Relaxed crystal structures

BaHgSe2 (Pmc21), relaxed in r2SCAN+rVV10:
{"group": "Pmc2_1", "cell": {"a": 4.395, "b": 15.128, "c": 7.558}, "sites": [["Ba", "2b", 0.5, 0.1002, 0.718], ["Ba", "2b", 0.5, 0.3988, 0.5715], ["Hg", "2a", 0, 0.1394, 0.2172], ["Hg", "2a", 0, 0.346, 0.0482], ["Se", "2a", 0, 0.0133, -0.013], ["Se", "2b", 0.5, 0.2215, 0.317], ["Se", "2a", 0, 0.2659, 0.7629], ["Se", "2a", 0, 0.4651, 0.2734]]}

Tl2Ba2Se3 (R-3m), relaxed in r2SCAN+rVV10:
{"group": "R-3m", "cell": {"a": 4.603, "c": 38.99}, "sites": [["Se", "3a", 0, 0, 0], ["Tl", "6c", 0, 0, 0.1386], ["Ba", "6c", 0, 0, 0.2837], ["Se", "6c", 0, 0, 0.4316]]}

Tl2Ba2Se3 (R-3m), relaxed in r2SCAN+rVV10:
{"group": "R-3m", "cell": {"a": 4.563, "c": 40.849}, "sites": [["Se", "3a", 0, 0, 0], ["Tl", "6c", 0, 0, 0.1346], ["Ba", "6c", 0, 0, 0.3811], ["Se", "6c", 0, 0, 0.2387]]}

BaHgSe2 (C2/m), relaxed in r2SCAN+rVV10:
{"group": "C2/m", "cell": {"a": 7.83, "b": 4.877, "c": 6.948, "beta": 98.36}, "sites": [["Ba", "2a", 0, 0, 0], ["Hg", "2d", 0.5, 0, 0.5], ["Se", "4i", 0.7022, 0, 0.2577]]}

BaHgSe2 (Pnnm), relaxed in r2SCAN+rVV10:
{"group": "Pnnm", "cell": {"a": 7.158, "b": 8.172, "c": 4.834}, "sites": [["Ba", "2a", 0, 0, 0], ["Hg", "2c", 0, 0.5, 0], ["Se", "4g", 0.2723, 0.3164, 0]]}

BaHgSe2 (Pa-3), relaxed in r2SCAN+rVV10:
{"group": "Pa-3", "cell": {"a": 8.05}, "sites": [["Ba", "4a", 0, 0, 0], ["Hg", "4b", 0.5, 0.5, 0.5], ["Se", "8c", 0.3232, 0.3232, 0.3232]]}

BaHgSe2 (Cmc21), relaxed in r2SCAN+rVV10:
{"group": "Cmc2_1", "cell": {"a": 4.431, "b": 15.605, "c": 7.319}, "sites": [["Ba", "4a", 0, 0.6046, 0.565], ["Hg", "4a", 0, 0.1468, 0.0437], ["Se", "4a", 0, 0.029, 0.271], ["Se", "4a", 0, 0.2361, 0.7618]]}

Tl4Ba3Se5 (R-3m), relaxed in r2SCAN+rVV10:
{"group": "R-3m", "cell": {"a": 4.537, "c": 70.398}, "sites": [["Ba", "3a", 0, 0, 0], ["Ba", "6c", 0, 0, 0.1388], ["Tl", "6c", 0, 0, 0.2826], ["Tl", "6c", 0, 0, 0.4215], ["Se", "6c", 0, 0, 0.3607], ["Se", "6c", 0, 0, 0.2219], ["Se", "3b", 0, 0, 0.5]]}
